Relaxed structures from a DFT study of an adlayer of Cp on Al-terminated Al3Ta(110)

They can include metastable forms and reference structures, such as a clean host or a free molecule. Learned potentials proposed many of the starting structures, and made any amorphous part.

A slab (Al88C50H50Ta24), relaxed in rev-vdW-DF2 with the first 64 atoms held:
212
Lattice="13.8361 0 0 -3.2695 13.4442 0 0 0 27.5" pbc="T T F"
Al 2.39 0.84 6
Al 9.308 0.84 6
Al 0.252 2.521 6
Al 7.17 2.521 6
Al 5.032 4.201 6
Al 11.95 4.201 6
Al 2.893 5.882 6
Al 9.811 5.882 6
Al 0.755 7.562 6
Al 7.673 7.562 6
Al -1.383 9.243 6
Al 5.535 9.243 6
Al 3.397 10.923 6
Al 10.315 10.923 6
Al 1.259 12.604 6
Al 8.177 12.604 6
Al 0 0 7.36
Ta 6.918 0 7.36
Al 4.78 1.681 7.36
Ta 11.698 1.681 7.36
Ta 2.642 3.361 7.36
Al 9.56 3.361 7.36
Al 0.503 5.042 7.36
Ta 7.421 5.042 7.36
Ta -1.635 6.722 7.36
Al 5.283 6.722 7.36
Ta 3.145 8.403 7.36
Al 10.063 8.403 7.36
Al 1.007 10.083 7.36
Ta 7.925 10.083 7.36
Ta -1.131 11.764 7.36
Al 5.787 11.764 7.36
Al 2.39 0.84 8.72
Al 9.308 0.84 8.72
Al 0.252 2.521 8.72
Al 7.17 2.521 8.72
Al 5.032 4.201 8.72
Al 11.95 4.201 8.72
Al 2.893 5.882 8.72
Al 9.811 5.882 8.72
Al 0.755 7.562 8.72
Al 7.673 7.562 8.72
Al -1.383 9.243 8.72
Al 5.535 9.243 8.72
Al 3.397 10.923 8.72
Al 10.315 10.923 8.72
Al 1.259 12.604 8.72
Al 8.177 12.604 8.72
Ta 0 0 10.079
Al 6.918 0 10.079
Ta 4.78 1.681 10.079
Al 11.698 1.681 10.079
Al 2.642 3.361 10.079
Ta 9.56 3.361 10.079
Ta 0.503 5.042 10.079
Al 7.421 5.042 10.079
Al -1.635 6.722 10.079
Ta 5.283 6.722 10.079
Al 3.145 8.403 10.079
Ta 10.063 8.403 10.079
Ta 1.007 10.083 10.079
Al 7.925 10.083 10.079
Al -1.131 11.764 10.079
Ta 5.787 11.764 10.079
Al 1.247 12.607 11.334
Al 9.307 0.85 11.438
Al 0.247 2.522 11.433
Al 7.174 2.535 11.405
Al 11.95 4.204 11.442
Al 2.887 5.869 11.355
Al 0.748 7.546 11.446
Al 7.685 7.563 11.409
Al 5.541 9.247 11.391
Al 10.321 10.922 11.422
Al 8.185 12.607 11.428
Al 2.39 0.837 11.489
Al 5.021 4.197 11.501
Al 9.814 5.891 11.516
Al -1.379 9.222 11.506
Al 3.385 10.926 11.474
Ta 6.883 0.02 12.718
Ta 11.696 1.681 12.721
Ta 2.61 3.356 12.739
Ta 7.414 5.039 12.711
Ta 3.157 8.402 12.681
Ta -1.127 11.737 12.712
Ta -1.609 6.695 12.773
Al 0.044 0.021 12.943
Al 0.468 4.993 12.933
Ta 7.926 10.103 12.856
Al 9.568 3.398 12.978
Al 5.245 6.654 13.003
Al 0.995 10.015 13.024
Al 5.726 11.771 12.998
Al 4.738 1.709 13.078
Al 10.093 8.36 13.063
Al 2.853 5.806 13.941
Al 1.231 12.593 13.864
Al 7.671 7.423 14.023
Al 5.38 9.182 13.998
Al 7.117 2.509 14.057
Al 10.38 10.945 14.132
Al 8.198 12.706 14.132
Al 9.275 0.846 14.163
Al 0.226 2.486 14.173
Al 11.964 4.154 14.191
Al 0.843 7.47 14.194
Al 2.376 0.83 14.342
Al 3.345 10.963 14.322
Al 4.998 4.167 14.376
Al -1.354 9.203 14.362
Al 9.861 5.793 14.478
H 7.997 10.385 14.831
C 7.318 9.455 15.154
H 3.319 6.863 15.522
H 13.669 0.012 15.601
H 0.331 4.978 15.624
H 8.089 3.695 15.796
H 9.049 8.291 15.843
H 5.615 10.712 15.81
C 2.262 6.892 15.922
C 7.972 8.406 15.914
C 6.106 9.746 15.901
H -0.752 12.587 15.903
C 9.775 12.631 15.933
C 7.992 2.632 16.015
C -0.241 4.15 16.025
H 0.315 9.47 15.981
H 3.464 12.566 15.973
H 4.791 0.654 16.145
H 10.176 2.129 16.079
C 9.154 1.75 16.166
H 4.244 5.506 16.164
H 8.51 6.17 16.325
H 2.688 9.117 16.279
C 10.265 11.344 16.346
H 0.996 11.501 16.339
C 2.571 0.149 16.358
H 1.347 2.616 16.449
C 0.286 2.866 16.402
C 4.892 4.644 16.402
H -0.471 6.889 16.379
C -0.693 9.165 16.35
H -2.518 11.073 16.387
C 3.274 11.544 16.362
H 11.218 0.293 16.522
C 12.281 4.265 16.549
H 6.784 5.839 16.527
C 8.462 12.781 16.476
H 11.729 5.199 16.619
C 9.536 5.888 16.613
C 2.433 8.157 16.716
C 3.913 0.585 16.788
C 6.951 2.099 16.812
H 1.964 4.804 16.777
H 5.955 2.518 16.918
C -0.629 7.81 16.937
H 10.545 7.933 16.905
C 1.911 11.393 16.914
C 2.051 5.863 16.968
C 8.753 0.743 17.088
C 6.089 5.199 17.054
C 7.204 8.141 17.09
C 6.063 8.917 17.063
C 13.12 2.243 17.208
C 9.288 10.775 17.209
C 12.015 3.076 17.288
C 10.19 7.002 17.344
C 8.197 11.635 17.28
C 7.414 0.94 17.446
H 3.3 3.329 17.373
H 6.11 13.377 17.45
C 4.231 3.876 17.477
C -0.98 10.027 17.521
H -0.958 11.115 17.526
C 4.133 11.289 17.536
C 1.769 0.221 17.59
H 8.882 3.901 17.562
H 5.208 11.417 17.566
H 13.219 1.286 17.704
C 9.385 4.852 17.672
H 9.392 9.829 17.736
H -2.514 13.293 17.691
H 5.262 8.92 17.798
H 11.114 2.888 17.861
H 7.491 7.455 17.883
H 7.296 11.454 17.862
C 2.316 7.859 18.04
H 6.83 0.29 18.094
C 3.876 0.921 18.116
C 2.077 6.445 18.195
C 1.974 11.067 18.239
C -0.827 7.879 18.283
C 6.122 4.819 18.366
C 2.55 0.685 18.616
C 4.962 3.999 18.626
C -1.068 9.251 18.645
C 3.36 11.018 18.628
H 4.709 1.299 18.701
C 10.344 6.666 18.66
C 9.844 5.334 18.862
H 2.39 8.574 18.854
H 1.126 10.869 18.888
H -0.822 7.03 18.963
H 6.894 5.073 19.09
H 1.968 5.924 19.146
H 10.78 7.298 19.43
H 2.229 0.83 19.648
H 4.719 3.548 19.589
H 3.728 10.818 19.635
H -1.248 9.62 19.656
H 9.82 4.804 19.815
